Relaxed structures from a DFT study of a free-standing 0.7 nm thick (110) film of TiAl (P4/mmm); indices of the four-atom cell, 5 atomic layers, both faces Al-terminated

They can include metastable forms, forms that only their symmetry keeps from distorting, and reference structures, such as a clean host or a free molecule. Many lattices were held, and may come from another functional.

A film (3 Al and 2 Ti atoms), relaxed in PBEsol:
5
Lattice="2.8119 0 0 0 4.0631 0 0 0 20.6" pbc="T T F"
Al 0 0 7.589
Ti 1.406 2.032 8.86
Al 0 0 10.3
Ti 1.406 2.032 11.74
Al 0 0 13.011

A film (3 Al and 2 Ti atoms), relaxed in r2SCAN:
5
Lattice="2.8119 0 0 0 4.0631 0 0 0 20.6" pbc="T T F"
Al 0 0 7.577
Ti 1.406 2.032 8.84
Al 0 0 10.3
Ti 1.406 2.032 11.76
Al 0 0 13.023

A film (3 Al and 2 Ti atoms, net moment 1.4 μB), relaxed in r2SCAN:
5
Lattice="2.8119 0 0 0 4.0631 0 0 0 20.6" pbc="T T F"
Al 0 0 7.589
Ti 1.406 2.032 8.867
Al 0 0 10.3
Ti 1.406 2.032 11.733
Al 0 0 13.011
